Relaxed structures: Pnnm FeSe2(010) on Fm-3m SrO(100)

3 cells of FeSe2(010) on 4 of SrO(100), with [001] along [011]; the film is strained by +1.9% and +1.8% in the plane and −0.4% along its normal. The learned potential PET-MAD placed the film on the substrate, for up to three pairs of terminations. DFT then relaxed up to 6 Å on each side of the interface, with the rest of the substrate held and the rest of the film rigid, and the same atoms of each slab alone.

The interface (24 Fe, 28 O, 48 Se and 28 Sr atoms), relaxed in r2SCAN+rVV10:
128
Lattice="3.6408 0 0 0 14.5632 0 0 0 53.76" pbc="T T F"
Sr 3.64 0 6.871
O 1.819 1.816 6.941
Sr 3.64 3.641 6.871
O 1.819 5.457 6.941
Sr 3.64 7.282 6.871
O 1.819 9.098 6.941
Sr 3.64 10.922 6.871
O 1.819 12.738 6.941
O 3.639 0.001 9.422
Sr 1.821 1.822 9.421
O 3.639 3.642 9.422
Sr 1.821 5.463 9.421
O 3.639 7.283 9.422
Sr 1.821 9.104 9.421
O 3.639 10.924 9.422
Sr 1.821 12.744 9.421
Sr 0 0 12.002
O 1.82 1.82 12.002
Sr 0 3.641 12.002
O 1.82 5.461 12.002
Sr 0 7.282 12.002
O 1.82 9.102 12.002
Sr 0 10.922 12.002
O 1.82 12.743 12.002
O 0 0 14.576
Sr 1.82 1.82 14.576
O 0 3.641 14.576
Sr 1.82 5.461 14.576
O 0 7.282 14.576
Sr 1.82 9.102 14.576
O 0 10.922 14.576
Sr 1.82 12.743 14.576
Sr 0 0 17.151
O 1.82 1.82 17.151
Sr 0 3.641 17.151
O 1.82 5.461 17.151
Sr 0 7.282 17.151
O 1.82 9.102 17.151
Sr 0 10.922 17.151
O 1.82 12.743 17.151
O 0.002 0 19.734
Sr 1.822 1.811 19.711
O 0.001 3.644 19.73
Sr 1.821 5.461 19.721
Sr 1.822 9.111 19.742
Sr 1.823 12.738 19.72
O 0.002 7.282 19.753
O 0.002 10.914 19.755
O 1.824 1.793 22.172
O 1.823 5.45 22.213
O 1.825 9.133 22.238
O 1.826 12.746 22.164
Sr 0.001 3.618 22.267
Sr 0.001 7.269 22.302
Sr 0.004 10.955 22.334
Sr 0.004 14.561 22.288
Se 0.049 3.23 25.424
Se 0.05 8.038 25.396
Se 0.047 12.946 25.354
Fe 1.869 4.479 26.234
Fe 1.87 9.319 26.221
Fe 1.868 14.182 26.219
Se 0.048 1.06 26.83
Se 0.049 5.93 26.836
Se 0.049 10.747 26.824
Se 1.87 13.193 28.241
Se 1.87 3.493 28.259
Se 1.87 8.346 28.259
Fe 0.049 2.12 28.982
Fe 0.05 6.98 28.986
Fe 0.05 11.824 28.969
Se 1.87 0.734 29.727
Se 1.87 5.591 29.732
Se 1.87 10.442 29.726
Se 0.05 3.155 31.101
Se 0.05 8.01 31.101
Se 0.05 12.864 31.101
Fe 1.87 4.547 31.841
Fe 1.87 9.401 31.841
Fe 1.87 14.255 31.841
Se 0.048 1.087 32.584
Se 0.048 5.941 32.584
Se 0.048 10.796 32.584
Se 1.869 3.513 33.959
Se 1.869 8.367 33.959
Se 1.869 13.222 33.959
Fe 0.049 2.121 34.703
Fe 0.049 6.975 34.703
Fe 0.049 11.83 34.703
Se 1.871 0.726 35.444
Se 1.871 5.581 35.444
Se 1.871 10.435 35.444
Se 0.05 3.155 36.822
Se 0.05 8.01 36.822
Se 0.05 12.864 36.822
Fe 1.87 4.547 37.562
Fe 1.87 9.401 37.562
Fe 1.87 14.255 37.562
Se 0.048 1.087 38.305
Se 0.048 5.941 38.305
Se 0.048 10.796 38.305
Se 1.869 3.513 39.68
Se 1.869 8.367 39.68
Se 1.869 13.222 39.68
Fe 0.049 2.121 40.424
Fe 0.049 6.975 40.424
Fe 0.049 11.83 40.424
Se 1.871 0.726 41.164
Se 1.871 5.581 41.164
Se 1.871 10.435 41.164
Se 0.048 3.161 42.537
Se 0.048 8.015 42.537
Se 0.048 12.869 42.537
Fe 1.868 4.549 43.275
Fe 1.868 9.403 43.275
Fe 1.868 14.258 43.275
Se 0.046 1.065 44.014
Se 0.046 5.92 44.014
Se 0.046 10.774 44.014
Se 1.865 3.505 45.453
Se 1.865 8.359 45.453
Se 1.865 13.213 45.453
Fe 0.047 2.023 46.019
Fe 0.047 6.877 46.019
Fe 0.047 11.732 46.019
Se 1.863 0.766 46.876
Se 1.863 5.62 46.876
Se 1.863 10.474 46.876

The strained slab of Pnnm FeSe2(010) alone (24 Fe and 48 Se atoms), relaxed in r2SCAN+rVV10:
72
Lattice="3.6408 0 0 0 14.5632 0 0 0 34.56" pbc="T T F"
Se 0.054 3.214 6.538
Se 0.054 8.069 6.538
Se 0.054 12.923 6.538
Fe 1.874 4.463 7.381
Fe 1.874 9.317 7.381
Fe 1.874 14.171 7.381
Se 0.054 1.074 7.966
Se 0.054 5.928 7.966
Se 0.054 10.782 7.966
Se 1.875 3.491 9.404
Se 1.875 8.346 9.404
Se 1.875 13.2 9.404
Fe 0.054 2.123 10.128
Fe 0.054 6.978 10.128
Fe 0.054 11.832 10.128
Se 1.875 0.737 10.876
Se 1.875 5.591 10.876
Se 1.875 10.445 10.876
Se 0.056 3.156 12.25
Se 0.056 8.01 12.25
Se 0.056 12.864 12.25
Fe 1.875 4.547 12.99
Fe 1.875 9.401 12.99
Fe 1.875 14.256 12.99
Se 0.054 1.087 13.733
Se 0.054 5.942 13.733
Se 0.054 10.796 13.733
Se 1.874 3.513 15.108
Se 1.874 8.368 15.108
Se 1.874 13.222 15.108
Fe 0.055 2.121 15.852
Fe 0.055 6.976 15.852
Fe 0.055 11.83 15.852
Se 1.876 0.727 16.592
Se 1.876 5.581 16.592
Se 1.876 10.435 16.592
Se 0.056 3.156 17.971
Se 0.056 8.01 17.971
Se 0.056 12.864 17.971
Fe 1.875 4.547 18.711
Fe 1.875 9.401 18.711
Fe 1.875 14.256 18.711
Se 0.054 1.087 19.454
Se 0.054 5.942 19.454
Se 0.054 10.796 19.454
Se 1.874 3.513 20.829
Se 1.874 8.368 20.829
Se 1.874 13.222 20.829
Fe 0.055 2.121 21.573
Fe 0.055 6.976 21.573
Fe 0.055 11.83 21.573
Se 1.876 0.727 22.313
Se 1.876 5.581 22.313
Se 1.876 10.435 22.313
Se 0.054 3.161 23.686
Se 0.054 8.015 23.686
Se 0.054 12.87 23.686
Fe 1.873 4.549 24.424
Fe 1.873 9.403 24.424
Fe 1.873 14.258 24.424
Se 0.051 1.066 25.163
Se 0.051 5.92 25.163
Se 0.051 10.774 25.163
Se 1.871 3.505 26.602
Se 1.871 8.359 26.602
Se 1.871 13.214 26.602
Fe 0.053 2.023 27.168
Fe 0.053 6.878 27.168
Fe 0.053 11.732 27.168
Se 1.869 0.766 28.026
Se 1.869 5.62 28.026
Se 1.869 10.475 28.026
